Relaxed structures: Cu2GeAs2

In Cu2GeAs2, every Ge atom was replaced by Sn or Pb. Each began in the structure of Cu2GeAs2, and the atoms and the lattice relaxed within its symmetry.

Cu2GeAs2 (I-42d), unstable to distortion according to a learned potential, relaxed in PBEsol+D3 (GPAW):
{"group": "I-42d", "cell": {"a": 6.648, "c": 8.152}, "sites": [["As", "8d", 0.2142, 0.75, 0.125], ["Cu", "8d", 0.0681, 0.25, 0.625], ["Ge", "4a", 0, 0, 0]]}

Cu2GeAs2 (I-42d), unstable to distortion according to a learned potential, relaxed in MS2 (GPAW):
{"group": "I-42d", "cell": {"a": 6.67, "c": 8.205}, "sites": [["As", "8d", 0.2141, 0.75, 0.125], ["Cu", "8d", 0.0694, 0.25, 0.625], ["Ge", "4a", 0, 0, 0]]}

Cu2GeAs2 (I-42d), unstable to distortion according to a learned potential, relaxed in LDA (SIESTA):
{"group": "I-42d", "cell": {"a": 6.637, "c": 8.181}, "sites": [["As", "8d", 0.2169, 0.75, 0.125], ["Cu", "8d", 0.0722, 0.25, 0.625], ["Ge", "4a", 0, 0, 0]]}

Cu2SnAs2 (I-42d), unstable to distortion according to a learned potential, relaxed in PBEsol (VASP):
{"group": "I-42d", "cell": {"a": 7.003, "c": 8.231}, "sites": [["As", "8d", 0.2392, 0.75, 0.125], ["Cu", "8d", 0.0778, 0.25, 0.625], ["Sn", "4a", 0, 0, 0]]}

Cu2SnAs2 (I-42d), unstable to distortion according to a learned potential, relaxed in PBEsol+D3 (GPAW):
{"group": "I-42d", "cell": {"a": 6.953, "c": 8.215}, "sites": [["As", "8d", 0.2375, 0.75, 0.125], ["Cu", "8d", 0.0763, 0.25, 0.625], ["Sn", "4a", 0, 0, 0]]}

Cu2PbAs2 (I-42d), unstable to distortion according to a learned potential, relaxed in PBEsol (VASP):
{"group": "I-42d", "cell": {"a": 7.247, "c": 8.092}, "sites": [["As", "8d", 0.2388, 0.75, 0.625], ["Cu", "8d", 0.0853, 0.25, 0.625], ["Pb", "4a", 0, 0, 0]]}

Cu2PbAs2 (I-42d), unstable to distortion according to a learned potential, relaxed in PBEsol+D3 (GPAW):
{"group": "I-42d", "cell": {"a": 7.168, "c": 8.112}, "sites": [["As", "8d", 0.2434, 0.75, 0.625], ["Cu", "8d", 0.083, 0.25, 0.625], ["Pb", "4a", 0, 0, 0]]}

Cu2PbAs2 (I-42d), unstable to distortion according to a learned potential, relaxed in MS2 (GPAW):
{"group": "I-42d", "cell": {"a": 7.222, "c": 8.092}, "sites": [["As", "8d", 0.2426, 0.75, 0.625], ["Cu", "8d", 0.0831, 0.25, 0.625], ["Pb", "4a", 0, 0, 0]]}

Cu2PbAs2 (I-42d), unstable to distortion according to a learned potential, relaxed in LDA (SIESTA):
{"group": "I-42d", "cell": {"a": 7.177, "c": 8.093}, "sites": [["As", "8d", 0.2396, 0.75, 0.625], ["Cu", "8d", 0.0867, 0.25, 0.625], ["Pb", "4a", 0, 0, 0]]}

Cu2SnAs2 (I-42d), held on the lattice of Cu2GeAs2, relaxed in r2SCAN (VASP):
{"group": "I-42d", "cell": {"a": 6.694, "c": 8.311}, "sites": [["As", "8d", 0.2426, 0.75, 0.125], ["Cu", "8d", 0.0875, 0.25, 0.625], ["Sn", "4a", 0, 0, 0]]}

Cu2SnAs2 (I-42d), held on the lattice of Cu2GeAs2, relaxed in PBEsol (VASP):
{"group": "I-42d", "cell": {"a": 6.678, "c": 8.221}, "sites": [["As", "8d", 0.2454, 0.75, 0.125], ["Cu", "8d", 0.0888, 0.25, 0.625], ["Sn", "4a", 0, 0, 0]]}

Cu2SnAs2 (I-42d), held on the lattice of Cu2GeAs2, relaxed in PBEsol+D3 (GPAW):
{"group": "I-42d", "cell": {"a": 6.647, "c": 8.16}, "sites": [["As", "8d", 0.2426, 0.75, 0.125], ["Cu", "8d", 0.0853, 0.25, 0.625], ["Sn", "4a", 0, 0, 0]]}
